Relaxed crystal structures

SiO2 (Ia-3), relaxed in r2SCAN:
{"group": "Ia-3", "cell": {"a": 8.453}, "sites": [["Si", "16c", 0.1087, 0.1087, 0.1087], ["O", "8a", 0, 0, 0], ["O", "24d", 0.1798, 0, 0.25]]}

Si4O7 (C2/c), relaxed in r2SCAN:
{"group": "C2/c", "cell": {"a": 6.823, "b": 11.585, "c": 7.209, "beta": 121.84}, "sites": [["Si", "8f", 0.1144, 0.0912, 0.058], ["Si", "8f", 0.4994, 0.155, 0.536], ["O", "4e", 0.5, 0.1111, 0.75], ["O", "8f", 0.2583, 0.1198, 0.9406], ["O", "8f", 0.2942, 0.0918, 0.3212], ["O", "8f", 0.0437, 0.2069, 0.4925]]}

SiO2 (I-42d), relaxed in r2SCAN:
{"group": "I-42d", "cell": {"a": 9.466, "c": 4.463}, "sites": [["Si", "4a", 0, 0, 0], ["Si", "8d", 0.3508, 0.25, 0.125], ["O", "8d", 0.6797, 0.25, 0.125], ["O", "16e", 0.0639, 0.1232, 0.7873]]}
